Relaxed surfaces of Zr3C2TlSb (P3m1)

Miller indices refer to the conventional cell with roughly a = 3.4 Å, c = 12.7 Å. A slab's termination, or an adsorbate's site, needn't be the most stable one. Unless it was free, the lattice is the bulk crystal's, which may come from another functional.

A (0001) slab (2 C, 1 Sb, 1 Tl and 3 Zr atoms), relaxed in r2SCAN with the first 3 atoms held:
7
Lattice="3.4024 0 0 -1.7012 2.9465 0 0 0 24.8146" pbc="T T F"
C 1.701 0.982 10.975
Zr 0 0 12.373
C 0 1.964 13.786
Sb 0 0 7.368
Zr 0 1.964 9.813
Zr 1.701 0.982 14.93
Tl 0 0 17.486

A (01-12) slab (8 C, 4 Sb, 4 Tl and 12 Zr atoms), relaxed in r2SCAN with the first 14 atoms held:
28
Lattice="3.4024 0 0 0 14.0302 0 0 0 24.4458" pbc="T T F"
Zr 0 10.886 10.174
Sb 1.701 8.371 10.256
C 1.701 12.35 10.578
Zr 0 0 10.883
C 1.701 1.696 11.181
Tl 1.701 5.723 11.481
Zr 0 3.132 11.598
Zr 1.701 12.123 12.848
Sb 0 9.609 12.93
C 0 13.588 13.252
Zr 1.701 1.238 13.557
C 0 2.933 13.855
Tl 0 6.96 14.155
Zr 1.701 4.37 14.272
Sb 0 7.225 7.354
Zr 1.701 9.685 7.634
C 0 11.136 7.904
Zr 1.701 12.816 8.333
C 0 0.452 8.529
Tl 0 4.485 8.527
Zr 1.701 1.858 8.902
Zr 0 13.393 15.527
C 1.701 0.833 15.89
Sb 1.701 10.979 15.927
Zr 0 2.43 16.081
C 1.701 4.143 16.553
Zr 0 5.494 16.826
Tl 1.701 8.134 16.871

A (01-11) slab (8 C, 4 Sb, 4 Tl and 12 Zr atoms), relaxed in r2SCAN with the first 9 atoms held:
28
Lattice="3.4024 0 0 -1.7012 13.0691 0 0 0 26.7247" pbc="T T F"
C 1.701 12.151 11.501
Zr 1.701 0.665 12.143
C 0 2.263 12.781
Sb 0 8.987 13.241
Zr 1.701 3.584 13.483
Zr 1.701 11.465 13.676
Tl 0 6.144 13.899
C 0 12.815 14.372
Zr 0 1.329 15.013
Sb 0 7.95 7.14
Tl 0 4.87 7.848
Zr 1.701 10.245 8.006
C 0 11.539 8.67
Zr -1.701 13.067 9.424
C 1.701 1.564 9.944
Sb 1.701 8.287 10.163
Zr 0 2.888 10.561
Tl 1.701 5.44 10.877
Zr 0 10.754 10.857
C 1.701 2.912 15.624
Zr 0 4.317 16.333
Sb 1.701 9.773 16.482
Zr 0 12.17 16.571
Tl 1.701 6.913 16.885
C 0 0.47 17.206
Zr 1.701 1.99 17.697
C 0 3.54 18.544
Zr 1.701 4.764 19.031

A (01-13) slab (10 C, 5 Sb, 5 Tl and 15 Zr atoms), relaxed in r2SCAN with the first 7 atoms held:
35
Lattice="3.4024 0 0 -1.7012 15.5003 0 0 0 25.4379" pbc="T T F"
Tl 0 7.421 12.341
Zr 0 13.961 12.583
Zr 1.701 1.681 12.739
C 0 3.402 12.74
C 1.701 15.473 12.729
Zr 1.701 4.889 12.903
Sb 1.701 11.498 13.097
Tl 0 3.998 7.353
Sb 1.701 8.123 7.813
Zr 0 10.624 7.858
C 1.701 12.098 7.954
C 1.701 15.491 7.972
Zr 1.701 1.455 8.051
Zr 0 13.822 8.072
Tl 1.701 5.774 9.656
C 1.701 1.733 10.314
Zr 1.701 12.242 10.261
C 0 13.788 10.32
Zr 0 0.003 10.36
Zr 0 3.209 10.457
Sb 0 9.741 10.594
Tl 1.701 9.133 14.797
Zr 0 0.13 15.015
C 1.701 1.635 15.136
Zr 0 3.338 15.105
C 1.701 5.029 15.14
Zr 0 6.575 15.27
Sb 0 13.202 15.687
Zr 1.701 1.829 17.379
Zr 1.701 4.942 17.398
Tl 0 10.674 17.355
C 0 3.333 17.499
C 0 6.704 17.572
Zr 1.701 8.075 17.631
Sb 1.701 14.88 18.122

A (01-13) slab (20 C, 10 Sb, 10 Tl and 30 Zr atoms), relaxed in r2SCAN with the first 28 atoms held:
70
Lattice="3.4024 0 0 0 31.0005 0 0 0 27.1021" pbc="T T F"
Tl 0 7.421 12.341
Tl 1.701 22.921 12.341
Zr 0 13.961 12.583
Zr 1.701 29.461 12.583
Zr 1.701 1.681 12.739
C 0 3.402 12.74
C 1.701 15.473 12.729
Zr 0 17.181 12.739
C 1.701 18.902 12.74
C 0 30.973 12.729
Zr 1.701 4.889 12.903
Zr 0 20.389 12.903
Sb 1.701 11.498 13.097
Sb 0 26.998 13.097
Tl 1.701 9.101 14.761
Tl 0 24.601 14.761
Zr 0 0.141 15.003
Zr 1.701 15.641 15.003
C 1.701 1.653 15.149
C 0 17.153 15.149
Zr 0 3.361 15.159
C 1.701 5.082 15.16
Zr 1.701 18.861 15.159
C 0 20.582 15.16
Zr 0 6.57 15.323
Zr 1.701 22.07 15.323
Sb 0 13.178 15.518
Sb 1.701 28.679 15.518
Tl 0 3.994 7.339
Sb 0 23.631 7.811
Sb 1.701 8.18 7.858
Zr 0 10.687 7.861
C 1.701 12.164 7.942
Zr 1.701 26.122 7.878
C 1.701 15.589 7.987
C 0 27.598 7.96
C 0 30.992 7.973
Zr 1.701 1.458 8.054
Zr 0 13.876 8.074
Zr 0 17.037 8.128
Zr 1.701 29.321 8.073
Tl 0 21.086 9.407
Tl 1.701 5.768 9.638
C 1.701 1.733 10.319
Zr 1.701 12.272 10.261
C 0 13.812 10.312
C 0 17.227 10.346
Zr 0 27.751 10.266
C 1.701 29.288 10.317
Zr 0 0.009 10.36
Zr 1.701 15.519 10.373
Zr 0 3.212 10.457
Zr 1.701 18.702 10.47
Sb 0 9.763 10.595
Sb 1.701 25.242 10.609
Tl 0 10.713 17.304
Tl 1.701 26.189 17.287
Zr 1.701 1.855 17.411
Zr 1.701 4.967 17.441
Zr 0 17.33 17.397
Zr 0 20.455 17.442
C 0 3.359 17.529
C 1.701 18.841 17.528
C 0 6.732 17.614
Zr 1.701 8.108 17.65
C 1.701 22.22 17.619
Zr 0 23.607 17.671
Sb 1.701 14.865 18.073
Sb 0 30.488 18.133
Tl 0 27.796 19.811

A (02-21) slab (16 C, 8 Sb, 8 Tl and 24 Zr atoms), relaxed in r2SCAN with the first 24 atoms held:
56
Lattice="3.4024 0 0 -1.7012 25.6352 0 0 0 28.5611" pbc="T T F"
Zr 1.701 23.548 11.89
Zr 0 13.326 12.085
Zr 1.701 3.09 12.28
Sb 0 8.486 12.645
C 0 24.812 12.733
C 1.701 14.843 12.898
Tl 0 5.587 12.98
Zr 1.701 10.899 13.354
Zr 0 0.678 13.548
Zr 0 16.077 13.744
Sb 1.701 21.473 14.108
C 0 12.164 14.196
C 1.701 2.195 14.361
Tl 1.701 18.574 14.443
Zr 0 23.886 14.817
Zr 1.701 13.665 15.011
Zr 0 3.429 15.207
Sb 1.701 8.824 15.572
C 1.701 25.151 15.66
C 0 15.182 15.825
Tl 1.701 5.926 15.907
Zr 0 11.238 16.281
Zr 1.701 1.016 16.475
Zr 1.701 16.416 16.671
Zr 1.701 10.538 7.52
Sb 1.701 21.179 7.905
C 0 11.633 8.33
Tl 1.701 18.028 8.282
Zr 0 23.365 9.021
Sb 1.701 8.225 9.072
Zr 1.701 13.02 9.347
C 1.701 24.579 9.829
Tl 1.701 5.245 9.905
C 0 14.498 10.027
Zr 0 10.498 10.442
Zr 1.701 0.371 10.774
Zr 1.701 15.743 10.786
Sb 0 21.164 10.949
C 1.701 11.822 11.26
Tl 0 18.245 11.361
C 0 1.849 11.488
C 1.701 12.516 17.064
C 0 2.512 17.257
Sb 0 21.868 17.414
Tl 0 18.957 17.525
Zr 0 13.961 17.758
Zr 1.701 24.253 17.769
Zr 1.701 3.822 18.121
Sb 0 9.196 18.614
C 0 25.541 18.555
C 1.701 15.4 18.782
Tl 0 6.358 18.906
Zr 0 1.364 19.216
Zr 0 16.562 19.412
C 1.701 2.812 20.231
Zr 0 3.99 20.829

A (12-32) slab (20 C, 10 Sb, 10 Tl and 30 Zr atoms), relaxed in r2SCAN with the first 28 atoms held:
70
Lattice="9.0018 0 0 2.5719 12.926 0 0 0 25.4573" pbc="T T F"
Sb 8.359 8.319 10.825
Zr 10.288 10.664 10.791
C 3.215 11.87 10.957
Zr 2.572 0.384 11.082
C 4.501 1.84 11.204
Tl 8.359 5.444 11.327
Zr 6.43 3.016 11.375
Sb 5.144 8.51 11.922
Zr 7.073 10.856 11.888
C 9.002 12.062 12.054
Zr 8.359 0.576 12.179
C 1.286 2.032 12.301
Tl 5.144 5.636 12.424
Zr 3.215 3.208 12.472
Sb 1.929 8.702 13.019
Zr 3.858 11.048 12.985
C 5.787 12.254 13.151
Zr 5.144 0.768 13.276
C 7.073 2.224 13.398
Tl 1.929 5.828 13.521
Zr 9.002 3.4 13.569
Sb 7.716 8.894 14.116
Zr 9.645 11.24 14.082
C 2.572 12.446 14.248
Zr 1.929 0.96 14.373
C 3.858 2.416 14.495
Tl 7.716 6.02 14.618
Zr 5.787 3.592 14.666
Sb 9.285 7.927 7.127
Zr 11.036 10.291 7.536
C 3.818 11.469 7.839
Tl 8.802 4.992 7.928
Zr 5.702 12.846 7.998
C 5.022 1.357 8.074
Zr 6.817 2.432 8.115
Sb 6.235 7.914 8.286
Zr 7.895 10.227 8.677
Tl 5.571 5.114 8.817
C 9.735 11.477 8.768
Zr 0.064 0.008 9.055
C 1.959 1.399 9.079
Zr 3.828 2.689 9.243
Sb 2.815 8.101 9.218
Zr 4.556 10.421 9.615
C 6.462 11.684 9.77
Zr 5.787 0.187 9.977
C 7.716 1.684 10.019
Tl 2.485 5.303 9.965
Zr 0.653 2.855 10.234
Zr 6.447 11.397 15.282
C 8.387 12.631 15.434
Zr 7.737 1.157 15.459
Sb 4.537 9.114 15.506
C 0.634 2.596 15.662
Zr 2.556 3.828 15.794
Tl 4.434 6.258 15.938
Zr 3.242 11.606 16.238
Zr 4.437 1.355 16.399
C 5.114 12.898 16.396
C 6.352 2.85 16.693
Zr 8.21 4.009 16.746
Sb 10.381 9.337 16.764
Tl 10.199 6.374 16.915
C 8.501 0.09 17.374
Zr 9.249 11.873 17.373
Zr 1.364 1.444 17.458
C 3.298 2.859 17.619
Sb 7.436 9.627 17.747
Zr 5.029 4.012 17.89
Tl 7.07 6.642 17.876
